Relaxed structures: Cmce LaOS(111) on P-3m1 HfS2(0001)

2 cells of LaOS(111) on 10 of HfS2(0001), with [1-10] along [11-20]; the film is strained by +1.4% and −2.9% in the plane and +0.6% along its normal. The learned potential PET-MAD placed the film on the substrate, for up to three pairs of terminations. DFT then relaxed up to 6 Å on each side of the interface, with the rest of the substrate held and the rest of the film rigid, and the same atoms of each slab alone.

The interface (40 Hf, 40 La, 40 O and 120 S atoms), relaxed in r2SCAN+rVV10:
240
Lattice="-7.2596 0 0 -1.8149 -15.7176 0 0 0 56" pbc="T T F"
S -7.261 -14.678 6.925
S -3.632 -14.678 6.925
S -5.446 -11.534 6.925
S -1.817 -11.534 6.925
S -7.261 -8.391 6.925
S -3.632 -8.391 6.925
S -5.446 -5.247 6.925
S -1.817 -5.247 6.925
S -7.261 -2.104 6.925
S -3.632 -2.104 6.925
Hf -7.265 -12.588 8.361
Hf -3.635 -12.588 8.361
Hf -5.45 -9.444 8.361
Hf -1.82 -9.444 8.361
Hf -7.265 -6.301 8.361
Hf -3.635 -6.301 8.361
Hf -5.45 -3.157 8.361
Hf -1.82 -3.157 8.361
Hf -3.635 -0.014 8.361
Hf -0.005 -0.014 8.361
S -5.448 -13.629 9.796
S -1.818 -13.629 9.796
S -7.263 -10.486 9.796
S -3.633 -10.486 9.796
S -5.448 -7.342 9.796
S -1.818 -7.342 9.796
S -7.263 -4.199 9.796
S -3.633 -4.199 9.796
S -5.448 -1.055 9.796
S -1.818 -1.055 9.796
S -7.26 -14.67 12.807
S -3.63 -14.67 12.807
S -5.445 -11.526 12.807
S -1.815 -11.526 12.807
S -7.26 -8.383 12.807
S -3.63 -8.383 12.807
S -5.445 -5.239 12.807
S -1.815 -5.239 12.807
S -7.26 -2.096 12.807
S -3.63 -2.096 12.807
Hf -7.26 -12.574 14.243
Hf -3.63 -12.574 14.243
Hf -5.445 -9.431 14.243
Hf -1.815 -9.431 14.243
Hf -7.26 -6.287 14.243
Hf -3.63 -6.287 14.243
Hf -5.445 -3.144 14.243
Hf -1.815 -3.144 14.243
Hf -3.63 0 14.243
Hf 0 0 14.243
S -5.445 -13.622 15.678
S -1.815 -13.622 15.678
S -7.26 -10.478 15.678
S -3.63 -10.478 15.678
S -5.445 -7.335 15.678
S -1.815 -7.335 15.678
S -7.26 -4.191 15.678
S -3.63 -4.191 15.678
S -5.445 -1.048 15.678
S -1.815 -1.048 15.678
S -7.26 -14.67 18.692
S -3.63 -14.67 18.692
S -5.445 -11.526 18.692
S -1.815 -11.526 18.692
S -7.26 -8.383 18.692
S -3.63 -8.383 18.692
S -5.445 -5.239 18.692
S -1.815 -5.239 18.692
S -7.26 -2.096 18.692
S -3.63 -2.096 18.692
Hf -7.26 -12.574 20.128
Hf -3.63 -12.574 20.128
Hf -5.445 -9.431 20.128
Hf -1.815 -9.431 20.128
Hf -7.26 -6.287 20.128
Hf -3.63 -6.287 20.128
Hf -5.445 -3.144 20.128
Hf -1.815 -3.144 20.128
Hf -3.63 0 20.128
Hf 0 0 20.128
S -5.445 -13.622 21.564
S -1.815 -13.622 21.564
S -7.26 -10.478 21.564
S -3.63 -10.478 21.564
S -5.445 -7.335 21.564
S -1.815 -7.335 21.564
S -7.26 -4.191 21.564
S -3.63 -4.191 21.564
S -5.445 -1.048 21.564
S -1.815 -1.048 21.564
S -3.629 -8.43 24.538
S -5.444 -5.248 24.477
S -1.782 -5.232 24.508
S -7.266 -2.066 24.484
S -3.617 -2.068 24.51
S -7.265 -14.662 24.555
S -3.641 -14.64 24.555
S -5.439 -11.521 24.594
S -1.829 -11.546 24.589
S -7.243 -8.397 24.573
Hf -3.614 -6.288 25.878
Hf -5.453 -3.138 25.874
Hf -1.795 -3.112 25.942
Hf -0.023 0 25.949
Hf -5.435 -15.707 25.984
Hf -7.249 -12.581 25.999
Hf -3.654 -12.573 26.033
Hf -5.444 -9.412 26.023
Hf -1.803 -9.435 25.979
Hf -7.237 -6.251 25.966
S -3.628 -4.189 27.347
S -5.397 -7.288 27.421
S -1.804 -7.294 27.398
S -7.229 -4.154 27.398
S -5.463 -1.075 27.413
S -1.812 -1.048 27.432
S -5.466 -13.635 27.476
S -1.814 -13.629 27.471
S -7.263 -10.463 27.485
S -3.62 -10.45 27.5
La -7.683 -15.03 30.143
La -1.777 -11.207 30.139
La -3.275 -7.208 30.167
La -4.595 -3.341 30.204
S -3.387 -13.862 30.332
S -6.268 -6.04 30.289
O -7.431 -12.813 30.477
O -1.788 -8.937 30.483
O -3.033 -4.985 30.513
O -4.427 -1.073 30.517
S -4.514 -10.911 31.436
S -5.308 -8.996 31.396
S -0.722 -1.073 31.375
S -7.281 -3.025 31.461
O -7.125 -14.864 32.422
S -3.743 -13.901 32.375
O -8.474 -10.991 32.383
O -2.623 -7.023 32.422
S -6.473 -6.031 32.354
O -3.95 -3.126 32.415
La -8.143 -8.64 32.626
La -6.713 -12.562 32.687
La -2.209 -4.722 32.686
La -3.571 -0.782 32.662
La -8.732 -15.407 34.074
La -2.833 -11.479 34.087
La -4.212 -7.56 34.086
La -5.57 -3.616 34.102
S -5.786 -10.155 34.404
O -2.436 -9.172 34.396
S -1.239 -2.305 34.405
O -5.157 -1.309 34.405
O -8.361 -13.069 34.461
O -3.836 -5.218 34.464
S -4.296 -15.17 35.436
S -5.051 -13.176 35.406
S -7.019 -7.311 35.436
S -7.773 -5.318 35.406
O -8.253 -15.277 36.402
O -2.389 -11.3 36.448
S -6.353 -10.336 36.409
O -3.716 -7.418 36.402
O -5.112 -3.441 36.448
S -1.816 -2.478 36.409
La -7.879 -12.942 36.784
La -1.977 -9 36.771
La -3.342 -5.083 36.784
La -4.7 -1.141 36.771
La -4.037 -11.834 38.079
La -5.401 -7.919 38.091
La -6.759 -3.975 38.079
La -0.864 -0.06 38.091
S -5.559 -14.438 38.444
O -2.268 -13.475 38.413
S -1.022 -6.58 38.444
O -4.991 -5.616 38.413
O -3.665 -9.501 38.462
O -6.387 -1.643 38.462
S -7.619 -9.604 39.425
S -3.081 -1.746 39.425
S -6.864 -11.598 39.455
S -2.327 -3.739 39.455
S -6.199 -14.623 40.427
O -3.562 -11.705 40.42
S -1.662 -6.764 40.427
O -6.284 -3.846 40.42
O -2.235 -15.587 40.467
O -4.957 -7.728 40.467
La -1.823 -13.286 40.789
La -3.188 -9.37 40.802
La -4.545 -5.427 40.789
La -5.91 -1.511 40.802
La -5.247 -12.206 42.109
La -6.605 -8.262 42.098
La -0.71 -4.347 42.109
La -2.068 -0.403 42.098
O -4.837 -9.903 42.432
O -0.299 -2.044 42.432
O -3.511 -13.788 42.481
S -8.127 -10.866 42.463
O -6.233 -5.929 42.481
S -3.59 -3.007 42.463
S -7.465 -13.891 43.444
S -2.927 -6.032 43.444
S -2.173 -8.026 43.474
S -4.896 -0.167 43.474
O -6.09 -8.122 44.429
O -1.552 -0.263 44.429
O -4.801 -12.023 44.485
S -1.466 -11.065 44.458
O -7.523 -4.164 44.485
S -4.189 -3.206 44.458
La -3.024 -13.635 44.778
La -4.363 -9.726 44.766
La -5.747 -5.776 44.778
La -7.086 -1.868 44.766
La -7.784 -8.663 46.115
La -3.246 -0.804 46.115
La -6.422 -12.574 46.195
La -1.885 -4.715 46.195
O -4.705 -14.207 46.374
O -6.051 -10.248 46.404
O -7.428 -6.348 46.374
O -1.514 -2.39 46.404
S -8.347 -15.222 47.014
S -3.81 -7.363 47.014
S -2.71 -10.256 47.341
S -5.433 -2.397 47.341
S -1.957 -12.215 47.377
S -4.679 -4.356 47.377
O -6.994 -8.38 48.32
O -2.457 -0.521 48.32
O -5.45 -12.26 48.37
O -0.913 -4.401 48.37
La -3.944 -14.01 48.541
La -5.336 -9.936 48.543
La -6.667 -6.151 48.541
La -0.799 -2.077 48.543
S -8.401 -15.184 49.11
S -3.863 -7.325 49.11

The strained slab of Cmce LaOS(111) alone (40 La, 40 O and 40 S atoms), relaxed in r2SCAN+rVV10:
120
Lattice="-7.2596 0 0 -1.8149 -15.7176 0 0 0 33.6" pbc="T T F"
S -3.34 -13.879 7.081
S -6.063 -6.02 7.08
La -7.814 -15.049 7.669
La -1.885 -11.263 7.668
La -3.277 -7.19 7.669
La -4.607 -3.404 7.668
O -1.781 -8.947 7.832
O -4.503 -1.088 7.832
O -7.489 -12.816 7.884
O -2.952 -4.957 7.884
S -4.509 -10.96 8.899
S -5.249 -8.996 8.875
S -7.231 -3.102 8.899
S -0.712 -1.137 8.875
S -3.387 -13.858 9.192
S -6.106 -5.999 9.19
O -7.056 -14.858 9.835
O -8.445 -10.95 9.808
O -2.519 -6.999 9.835
O -3.908 -3.091 9.809
La -8.071 -8.632 10.021
La -3.534 -0.773 10.021
La -6.721 -12.542 10.102
La -2.184 -4.683 10.102
La -8.735 -15.427 11.448
La -4.197 -7.568 11.448
La -2.867 -11.471 11.46
La -5.59 -3.612 11.46
O -8.399 -13.076 11.813
S -5.775 -10.134 11.776
O -2.427 -9.174 11.753
O -3.862 -5.218 11.814
S -1.238 -2.275 11.776
O -5.15 -1.315 11.753
S -4.303 -15.17 12.793
S -5.057 -13.176 12.764
S -7.026 -7.311 12.793
S -7.78 -5.317 12.764
O -8.26 -15.276 13.759
O -2.396 -11.3 13.806
S -6.36 -10.336 13.766
O -3.723 -7.418 13.759
O -5.119 -3.441 13.806
S -1.823 -2.477 13.766
La -7.886 -12.942 14.141
La -1.984 -8.999 14.128
La -3.349 -5.083 14.141
La -4.706 -1.14 14.128
La -4.044 -11.833 15.436
La -5.408 -7.919 15.448
La -6.766 -3.975 15.436
La -0.871 -0.06 15.448
S -5.566 -14.438 15.801
O -2.275 -13.475 15.77
O -3.672 -9.501 15.82
S -1.029 -6.579 15.801
O -4.998 -5.616 15.77
O -6.394 -1.642 15.82
S -6.871 -11.597 16.812
S -7.626 -9.604 16.782
S -2.334 -3.739 16.812
S -3.088 -1.745 16.782
O -2.242 -15.586 17.824
S -6.206 -14.622 17.785
O -3.569 -11.704 17.778
O -4.964 -7.728 17.824
S -1.669 -6.764 17.785
O -6.291 -3.845 17.778
La -1.83 -13.286 18.147
La -4.552 -5.427 18.147
La -3.195 -9.369 18.16
La -5.917 -1.511 18.16
La -5.254 -12.205 19.467
La -6.612 -8.261 19.455
La -0.717 -4.346 19.467
La -2.075 -0.402 19.455
O -3.518 -13.788 19.838
S -8.134 -10.866 19.82
O -4.843 -9.903 19.789
O -6.24 -5.929 19.838
S -3.597 -3.007 19.82
O -0.306 -2.044 19.789
S -7.471 -13.89 20.801
S -2.18 -8.025 20.831
S -2.934 -6.032 20.801
S -4.902 -0.167 20.831
O -4.807 -12.022 21.842
S -1.473 -11.064 21.815
O -6.096 -8.121 21.786
O -7.53 -4.163 21.842
S -4.195 -3.206 21.815
O -1.559 -0.263 21.786
La -3.031 -13.634 22.135
La -4.37 -9.726 22.123
La -5.754 -5.775 22.135
La -7.093 -1.867 22.123
La -7.791 -8.663 23.472
La -3.253 -0.804 23.472
La -6.429 -12.573 23.552
La -1.892 -4.714 23.552
O -4.712 -14.206 23.731
O -7.435 -6.347 23.731
O -6.058 -10.248 23.761
O -1.521 -2.389 23.761
S -8.354 -15.221 24.371
S -3.817 -7.363 24.371
S -1.964 -12.214 24.735
S -2.717 -10.255 24.699
S -4.686 -4.355 24.735
S -5.44 -2.396 24.699
O -5.457 -12.259 25.727
O -7.001 -8.38 25.677
O -0.92 -4.4 25.727
O -2.464 -0.521 25.677
La -3.951 -14.009 25.898
La -5.343 -9.936 25.9
La -6.673 -6.15 25.898
La -0.806 -2.077 25.9
S -8.408 -15.184 26.467
S -3.87 -7.325 26.467
